Relaxed surfaces of GeIn4Te4 (I-4)

Miller indices refer to the conventional cell with roughly a = 9.9 Å, c = 6.2 Å. A slab's termination, or an adsorbate's site, needn't be the most stable one. Unless it was free, the lattice is the bulk crystal's, which may come from another functional.

A (110) slab (2 Ge, 8 In and 8 Te atoms), relaxed in r2SCAN+rVV10:
18
Lattice="6.2705 0 0 3.1353 7.0006 0 0 0 27.0782" pbc="T T F"
Te 6.27 1.505 7.019
Te 3.237 4.169 8.378
In 8.062 6.603 8.43
In 1.519 2.066 9.267
Ge 3 0.063 10.074
In 4.745 4.949 10.677
Te 6.382 2.859 11.642
In 4.592 0.681 12.061
Te 2.969 5.399 12.867
Te 2.969 1.602 14.211
In 4.592 6.32 15.017
Te 6.382 4.142 15.436
In 4.745 2.052 16.401
Ge 9.271 6.937 17.005
In 7.789 4.934 17.811
In 1.791 0.398 18.648
Te 3.237 2.832 18.7
Te 6.27 5.496 20.059

A (312) slab (5 Ge, 20 In and 20 Te atoms), relaxed in r2SCAN+rVV10 with the first 9 atoms held:
45
Lattice="7.6706 0 0 2.5447 18.0842 0 0 0 23.5972" pbc="T T F"
Te 3.696 10.774 11.601
In 3.883 13.617 11.717
Te 3.848 0.247 11.782
Te 1.516 3.54 11.817
In 1.169 6.36 11.778
Ge 6.389 7.231 11.799
In 6.372 9.832 11.813
In 9.007 17.2 11.887
Te 8.826 14.363 11.996
Te 3.904 10.915 6.657
Ge 0.916 3.364 6.881
Te 8.875 14.378 7.115
Te 6.296 7.14 7.214
Te 6.566 18.019 7.313
In 3.24 2.515 7.781
In 1.127 5.749 7.88
In 6.041 9.853 7.867
In 3.627 13.381 7.891
In 7.753 2.75 9.391
Te 10.058 17.982 9.359
Te 2.547 7.516 9.518
In 7.615 13.689 9.463
In 5.099 17.131 9.479
Te 7.947 10.802 9.6
Ge 5.158 14.52 9.634
In 5.124 6.315 9.729
Te 5.003 3.513 9.811
Te 5.085 3.648 13.74
Ge 0.077 0.099 13.934
In 4.993 17.123 13.926
In 5.208 6.54 14.025
Te 7.632 11.114 13.999
In 7.72 2.706 14.118
Te 5.309 14.333 14.112
Te 2.421 7.109 14.198
In 2.608 9.962 14.215
In 3.486 2.511 15.662
In 8.932 16.934 15.703
In 5.774 9.826 15.802
In 3.384 13.122 15.839
Te 1.215 3.759 16.417
Te 6.475 7.214 16.371
Te 6.333 17.927 16.407
Ge 3.438 10.637 16.677
Te 8.941 14.555 16.941

A (100) slab (6 Ge, 24 In and 24 Te atoms), relaxed in r2SCAN+rVV10:
54
Lattice="6.2705 0 0 0 19.8008 0 0 0 29.1906" pbc="T T F"
Ge 0.65 19.09 7.025
Te 3.182 7.133 7.865
Te 2.548 17.297 7.895
In 1.277 1.325 8.637
Te 0.118 3.934 8.878
In 0.588 10.976 8.895
Te 6.149 13.805 8.91
In 4.926 18.752 8.871
In 4.777 8.891 9.242
In 1.89 5.913 10.039
In 1.589 15.819 10.145
Te 3.411 0.88 10.387
Te 3.029 10.789 10.407
In 4.849 3.19 11.178
In 4.579 13.066 11.165
Te 0.039 17.901 11.246
Te 0.24 7.967 11.278
Ge 3.195 4.976 12.086
Ge 3.051 14.914 12.101
Te 0.25 1.778 13.016
Te 0.021 11.678 13.011
In 4.682 6.825 13.116
In 4.592 16.737 13.12
Te 2.996 9.005 13.905
Te 3.032 18.97 13.904
In 1.711 3.995 13.999
In 1.538 13.887 13.956
In 4.846 0.955 15.191
In 4.673 10.864 15.235
Te 6.167 5.781 15.287
Te 6.132 15.746 15.285
In 1.456 8.014 16.07
In 1.547 17.926 16.074
Te 3.386 3.172 16.174
Te 3.156 13.073 16.18
Ge 6.186 9.837 17.09
Ge 0.06 19.775 17.105
Te 3.174 6.85 17.945
Te 3.375 16.784 17.912
In 1.714 1.76 18.013
In 1.444 11.685 18.025
Te 0.276 4.071 18.804
Te 6.164 13.962 18.784
In 4.724 8.932 19.046
In 5.025 18.838 19.151
In 1.642 15.86 19.948
Te 3.253 1.016 20.313
In 1.791 5.999 20.32
Te 3.014 10.946 20.28
In 3.723 13.775 20.295
In 4.412 3.625 20.554
Te 5.683 7.454 21.296
Te 0.046 17.618 21.326
Ge 3.786 5.661 22.165

A (101) slab (3 Ge, 12 In and 12 Te atoms), relaxed in r2SCAN+rVV10 with the first 12 atoms held:
27
Lattice="7.6706 0 0 1.2815 7.5628 0 0 0 29.5056" pbc="T T F"
Te 1.412 3.533 11.741
In 6.407 4.169 12.467
Te 4.873 1.777 12.698
Te 1.389 0.003 13.696
In 6.333 0.113 14.485
Ge 6.389 5.398 14.76
In 3.938 5.795 15.536
Te 2.542 3.318 15.609
In 7.598 3.95 16.552
Te 6.519 1.367 17.038
In 3.844 2.004 17.765
Te 3.592 7.175 17.995
Te 7.759 3.636 6.981
In 8.604 5.904 7.998
Te 4.025 2.007 8.192
In 1.454 2.3 9.089
Ge 7.681 0.187 9.709
In 5.106 0.483 10.203
Te 5.133 5.474 10.275
In 2.547 6.078 11.301
Te 7.747 5.301 19.057
In 4.998 5.563 19.904
Ge 3.803 3.25 20.062
In 1.236 3.157 20.465
In 5.06 1.424 21.395
Te 7.741 1.158 21.844
Te 5.111 6.753 22.381

A (111) slab (5 Ge, 20 In and 20 Te atoms), relaxed in r2SCAN+rVV10 with the first 16 atoms held:
45
Lattice="11.7191 0 0 -3.3551 11.2285 0 0 0 25.7327" pbc="T T F"
In 7.584 9.309 10.958
Te 9.218 7.015 11.361
Te 4.869 8.68 11.556
In 2.406 0.708 11.841
Te 1.063 9.938 12.015
In 10.103 2.028 12.326
Ge 0 0 12.532
In 5.849 3.548 12.666
Te 7.438 1.189 12.858
In 1.725 4.945 13.294
Te 3.358 2.651 13.697
Te -0.99 4.315 13.892
In 4.91 7.572 14.176
Te 6.922 5.573 14.351
In 0.889 8.892 14.662
Ge 2.504 6.864 14.867
In 9.497 1.225 7.168
Te 4.384 7.322 7.254
Ge -0.146 8.098 7.514
In 2.279 9.04 7.75
Te 7.539 9.885 8.206
In -1.405 10.268 8.164
Te 6.983 0.094 8.718
Te 2.414 1.697 9.126
In 5.188 2.076 9.165
Te 10.307 2.98 9.645
In 4.209 6.487 9.86
In 8.29 4.786 9.978
Ge 5.758 4.393 10.166
In 0.011 7.911 10.203
Te 1.603 5.543 10.525
Te -1.831 8.131 14.988
In 8.319 10.578 15.062
In 7.313 0.329 15.622
Te 5.849 9.489 16.05
In -0.876 2.984 16.441
Te 1.386 11.004 16.374
Ge 8.224 2.619 16.57
Te 0.973 1.054 16.975
In 2.473 5.488 17.016
In 6.538 4.617 17.054
In -1.979 6.812 17.381
Te 4.148 3.713 18.126
Te -0.027 5.063 18.319
Te 7.449 6.623 18.769

A (112) slab (8 Ge, 32 In and 32 Te atoms), relaxed in r2SCAN+rVV10 with the first 28 atoms held:
72
Lattice="14.0013 0 0 0 15.3413 0 0 0 25.7856" pbc="T T F"
Te 11.133 7.54 10.804
Te 11.133 15.211 10.804
Te 1.604 6.282 11.087
Te 1.604 13.952 11.087
In 11.996 2.545 11.235
In 11.996 10.216 11.235
Te 5.397 5.129 11.604
Te 5.397 12.8 11.604
In 2.005 1.338 11.776
In 2.005 9.009 11.776
In 6.339 0.073 12.238
In 6.339 7.744 12.238
Te 9.869 4.079 12.354
Te 9.869 11.75 12.354
Ge 0 2.563 12.893
Ge 0 10.234 12.893
In 0.661 5.014 13.46
In 0.661 12.685 13.46
Te 4.132 1.151 13.665
Te 4.132 8.822 13.665
Te 8.605 7.563 13.949
Te 8.605 15.234 13.949
In 4.996 3.827 14.097
In 4.996 11.498 14.097
Te 12.397 6.41 14.465
Te 12.397 14.081 14.465
In 9.005 2.62 14.637
In 9.005 10.29 14.637
Te 2.915 7.921 6.683
Ge 0.558 15.152 6.859
Te 3.078 14.363 7.313
Te 8.383 4.922 8.114
Te 8.465 12.59 8.104
In 0.577 2.049 8.25
In 0.805 9.109 8.271
In 4.609 8.827 8.601
Te 12.648 11.233 8.62
Te 12.527 3.977 8.721
In 4.513 0.793 8.792
In 13.456 14.054 9.136
In 13.428 6.732 9.279
In 8.761 7.329 9.303
In 8.759 14.984 9.334
Te 2.911 2.968 9.591
Te 2.787 10.68 9.689
Ge 6.844 1.275 9.943
Ge 6.876 8.982 9.953
In 7.67 3.725 10.522
In 7.688 11.443 10.515
In 13.324 1.254 15.035
Te 2.917 13.124 15.129
In 13.386 9.123 15.193
Te 2.736 5.079 15.449
Ge 7.061 11.728 15.643
Ge 7.098 4.103 15.661
Te 11.087 2.285 16.529
Te 11.151 10.309 16.54
In 7.863 14.086 16.533
In 8.115 6.38 16.585
In 12.051 4.939 16.83
Te 1.301 0.794 17.046
In 6.388 2.146 17.13
In 0.699 3.661 17.076
Te 1.412 9.258 17.128
In 6.383 9.779 17.124
In 12.107 13.066 17.119
In 1.334 12.022 17.314
Te 5.504 15.11 17.784
Te 5.902 7.378 18.061
Te 10.242 6.36 18.338
Te 9.861 14.183 18.355
Ge 0.216 14.044 18.658

A (130) slab (4 Ge, 16 In and 16 Te atoms), relaxed in r2SCAN+rVV10 with the first 13 atoms held:
36
Lattice="6.2705 0 0 3.1353 15.6539 0 0 0 26.5582" pbc="T T F"
In 7.79 12.828 11.343
Te 9.278 15.241 11.583
Te 6.143 3.544 12.149
In 4.655 5.957 12.39
Te 6.398 8.11 13.018
In 4.751 10.434 13.127
Ge 6.271 12.523 13.432
In 4.751 14.612 13.737
Te 3.263 1.282 13.845
In 1.52 3.436 14.473
Te 3.008 5.848 14.714
Te 3.008 9.806 15.28
In 7.79 12.218 15.521
Ge 8.715 14.804 7.239
Te 6.211 4.173 7.635
In 5.032 1.598 8.151
Te 6.394 8.763 8.156
In 4.928 6.533 8.666
Te 6.823 13.419 8.685
In 4.454 15.086 9.094
Te 2.916 1.712 9.977
In 1.608 4.176 9.975
Ge 3.021 6.315 10.368
In 7.804 8.469 10.54
Te 3.303 10.704 10.673
Te 3.304 14.325 16.207
In 4.677 0.902 16.313
Ge 6.203 3.039 16.504
In 4.855 5.212 16.842
Te 6.435 7.576 16.944
In 4.821 9.824 17.438
Te 6.455 11.913 18.033
In 1.88 2.915 18.182
In 2.629 7.981 18.454
Te 3.246 0.62 18.685
Te 3.268 5.212 19.211

A (100) slab (3 Ge, 12 In and 12 Te atoms), relaxed in r2SCAN+rVV10 with the first 9 atoms held:
27
Lattice="6.2705 0 0 0 9.9004 0 0 0 28.2963" pbc="T T F"
Ge 3.135 4.95 12.12
Te 0.128 1.787 13.015
In 4.655 6.836 13.07
Te 3.008 9.006 13.908
In 1.615 4 14.006
In 4.751 0.95 15.185
Te 6.143 5.845 15.283
In 1.52 8.015 16.121
Te 3.263 3.163 16.176
Ge 0.654 9.159 6.986
Te 2.568 7.382 7.873
In 1.239 1.296 8.605
In 4.927 8.842 8.839
Te 0.033 3.886 8.901
In 1.687 5.918 10.173
Te 3.346 0.808 10.386
In 4.721 3.144 11.154
Te 0.079 8.004 11.202
Ge 6.238 9.853 17.083
Te 3.364 6.877 17.929
In 1.552 1.761 18.016
Te 6.219 4.018 18.79
In 4.954 8.976 19.172
In 1.621 5.962 19.948
Te 3.106 1.037 20.298
In 3.764 3.887 20.313
Te 6.264 7.709 21.319

A (130) slab (8 Ge, 32 In and 32 Te atoms), relaxed in r2SCAN+rVV10 with the first 26 atoms held:
72
Lattice="6.2705 0 0 0 31.3078 0 0 0 26.8631" pbc="T T F"
In 1.52 12.828 11.343
In 4.655 28.482 11.343
Te 3.008 15.241 11.583
Te 6.143 30.895 11.583
Te 6.143 3.544 12.149
Te 3.008 19.198 12.149
In 4.655 5.957 12.39
In 1.52 21.611 12.39
Te 0.128 8.11 13.018
Te 3.263 23.764 13.018
In 4.751 10.434 13.127
In 1.615 26.088 13.127
Ge 0 12.523 13.432
Ge 3.135 28.177 13.432
In 4.751 14.612 13.737
In 1.615 30.266 13.737
Te 3.263 1.282 13.845
Te 0.128 16.936 13.845
In 1.52 3.436 14.473
In 4.655 19.09 14.473
Te 3.008 5.848 14.714
Te 6.143 21.502 14.714
Te 3.008 9.806 15.28
Te 6.143 25.459 15.28
In 1.52 12.218 15.521
In 4.655 27.872 15.521
Ge 5.579 30.45 7.241
Te 6.213 4.161 7.637
Te 3.263 19.84 7.649
In 5.033 1.592 8.15
Te 0.125 8.745 8.157
Te 3.256 24.435 8.174
In 2.626 17.057 8.405
In 4.93 6.52 8.674
In 1.882 22.14 8.673
Te 3.687 29.065 8.687
Te 0.193 13.144 8.824
In 1.32 30.738 9.092
In 4.822 15.219 9.431
Te 0.163 17.471 9.923
Te 2.916 1.706 9.975
In 1.612 4.176 9.98
In 4.851 19.825 10.015
Ge 3.017 6.322 10.372
Ge 6.208 21.994 10.354
In 1.53 8.481 10.55
In 4.684 24.126 10.541
Te 3.296 10.713 10.657
Te 0.174 26.364 10.674
Te 3.309 14.336 16.189
Te 0.161 29.987 16.206
In 4.665 0.911 16.313
In 1.549 16.574 16.322
Ge 6.152 3.071 16.491
Ge 3.073 18.706 16.509
In 1.716 20.875 16.848
In 4.747 5.216 16.883
Te 6.051 7.686 16.888
Te 3.299 23.229 16.94
In 1.687 25.482 17.433
In 4.455 9.962 17.771
Te 3.328 27.556 18.039
In 1.795 2.872 18.189
Te 0.552 11.635 18.176
In 5.018 18.561 18.19
In 5.762 23.643 18.458
Te 3.261 0.648 18.706
In 1.897 7.801 18.713
Te 0.121 16.266 18.689
Te 3.078 5.231 19.226
Te 0.127 20.86 19.214
Ge 2.444 10.25 19.622

A (211) slab (3 Ge, 12 In and 12 Te atoms), relaxed in r2SCAN+rVV10 with the first 9 atoms held:
27
Lattice="7.6706 0 0 3.8262 11.0769 0 0 0 24.5659" pbc="T T F"
Te 2.566 6.437 10.787
In 5.181 5.35 11.116
In 7.727 1.805 11.666
Te 5 2.592 11.791
Te 3.696 10.074 12.121
In 6.372 9.193 12.517
Ge 6.389 6.642 13.024
In 8.84 5.784 13.177
Te 1.516 3.029 13.779
Te 5.025 1.762 6.971
Te 3.883 9.222 7.156
In 7.407 0.792 7.858
Te 6.204 5.681 8.374
In 6.027 8.492 8.608
In 8.678 4.667 9.319
Ge 1.349 2.114 9.376
In 3.876 1.429 9.467
Te 7.968 9.695 10.098
Te 7.631 10.925 14.314
In 10.236 9.812 14.896
Te 2.486 6.995 15.341
In 5.258 6.206 15.355
In 7.208 2.17 15.711
Te 4.877 3.545 16.002
In 5.772 9.963 16.362
Ge 11.162 11.018 17.092
Te 6.598 7.56 17.358

A (321) slab (5 Ge, 20 In and 20 Te atoms), relaxed in r2SCAN+rVV10 with the first 20 atoms held:
45
Lattice="7.6706 0 0 1.2632 15.9279 0 0 0 28.0891" pbc="T T F"
Te 5 1.423 11.536
In 0.057 0.629 11.593
Ge 6.389 5.647 11.817
In 1.169 4.846 12.162
Te 7.674 10.08 12.201
Te 1.133 13.925 12.674
In 2.618 9.096 12.768
In 3.809 13.157 13.26
Te 1.516 2.3 13.373
In 5.164 5.769 14.109
Te 2.437 6.564 14.051
Ge 3.826 10.788 14.332
In 6.277 9.987 14.677
Te 5.111 15.221 14.716
Te 4.977 3.138 15.189
In 7.725 14.237 15.284
In 7.653 2.37 15.775
Te 6.624 7.441 15.889
In 2.601 10.909 16.624
Te 7.545 11.704 16.567
Te 6.249 15.28 7.024
Te 6.202 3.932 7.608
Te 1.363 11.98 8.001
In 8.666 14.717 8.137
In 0.796 2.858 8.612
Ge 1.345 0.438 9.298
In 5.135 15.731 9.501
Te 2.501 4.895 9.63
In 3.498 11.64 9.578
Te 3.651 8.853 10.015
In 5.159 3.973 10.193
Te 5.398 13.147 10.819
In 6.125 8.076 11.119
Ge 1.41 15.865 16.752
Te 1.272 4.483 17.136
In 3.805 14.939 17.272
In 3.898 3.554 17.926
In 4.613 7.099 17.937
Te 2.261 8.458 17.881
Te 3.875 12.513 18.501
In 6.497 0.567 18.869
Te 3.723 0.893 19.068
In 7.069 4.17 19.322
Ge 4.75 5.264 19.816
Te 0.164 1.951 20.803

A (321) slab (7 Ge, 28 In and 28 Te atoms), relaxed in r2SCAN+rVV10 with the first 20 atoms held:
63
Lattice="7.6706 0 0 1.2632 15.9279 0 0 0 33.1197" pbc="T T F"
In 5.164 5.769 14.109
Te 2.437 6.564 14.051
Ge 3.826 10.788 14.332
In 6.277 9.987 14.677
Te 5.111 15.221 14.716
Te 4.977 3.138 15.189
In 7.725 14.237 15.284
In 7.653 2.37 15.775
Te 6.624 7.441 15.889
In 2.601 10.909 16.624
Te 7.545 11.704 16.567
Ge 0 0 16.848
Te 1.285 4.433 17.231
In 3.714 15.127 17.192
Te 2.414 8.278 17.704
In 3.899 3.449 17.799
In 5.09 7.51 18.291
Te 4.061 12.581 18.404
In 6.446 0.122 19.139
Te 3.719 0.917 19.082
Te 6.263 15.184 7.033
Te 6.213 3.883 7.512
Te 1.405 11.936 8.028
In 8.684 14.667 8.167
In 0.793 2.819 8.573
Ge 1.354 0.416 9.304
In 5.138 15.685 9.491
Te 2.474 4.889 9.582
In 3.512 11.577 9.642
In 5.113 3.909 10.055
Te 3.697 8.807 10.117
Te 5.391 13.132 10.866
In 6.211 7.966 11.171
Te 5.023 1.426 11.476
In 0.103 0.652 11.619
Ge 6.344 5.471 11.772
Te 7.682 10.126 12.107
In 1.191 4.861 12.154
Te 1.155 13.924 12.617
In 2.585 9.089 12.813
In 3.821 13.172 13.325
Te 1.555 2.323 13.354
Ge 5.078 5.15 19.361
In 7.522 4.368 19.746
Te 6.362 9.606 19.685
In 1.235 8.542 20.326
Te 7.48 13.461 20.283
In 2.488 12.631 20.816
Te 0.222 1.799 20.901
Te 1.19 6.037 21.584
In 3.994 5.303 21.738
Ge 2.622 10.187 21.758
Te 3.778 14.756 22.172
In 5.048 9.347 22.262
Te 3.567 2.84 22.936
In 5.907 1.453 22.972
In 6.399 13.869 23.013
Te 5.223 6.962 23.569
In 1.346 10.849 23.894
Te 6.239 11.191 24.092
In 1.915 14.451 24.368
Ge 7.286 15.58 24.884
Te 2.683 12.222 25.835

A (112) slab (4 Ge, 16 In and 16 Te atoms), relaxed in r2SCAN+rVV10 with the first 14 atoms held:
36
Lattice="7.6706 0 0 0 14.0013 0 0 0 27.0518" pbc="T T F"
Te 4.873 2.869 11.298
Ge 6.389 7.001 11.837
In 3.938 7.662 12.404
Te 0.13 11.133 12.609
Te 1.389 1.604 12.893
In 5.125 11.996 13.041
Te 2.542 5.397 13.409
In 6.333 2.005 13.581
In 7.598 6.339 14.043
Te 3.592 9.869 14.159
Ge 5.108 0 14.698
In 2.657 0.661 15.266
Te 6.519 4.132 15.47
Te 0.107 8.605 15.754
Te 4.08 1.567 7.134
Te 5.293 5.775 7.693
In 1.617 1.194 8.149
Ge 7.594 13.299 8.709
In 2.915 5.896 8.929
In 5.464 0.715 9.423
Te 1.222 3.879 9.543
Te 2.717 8.563 9.89
In 6.377 5 10.154
Te 3.881 12.479 10.583
In 0.206 8.891 11.043
In 1.183 13.4 11.045
In 3.764 4.902 16.018
Te 1.267 12.343 16.161
In 4.966 8.587 16.432
In 6.221 12.835 16.668
Te 2.525 2.656 17.151
In 1.822 7.753 17.868
Ge 4.166 6.612 18.036
In 2.551 11.261 18.342
Te 5.302 10.952 18.482
Te 1.045 9.652 19.872
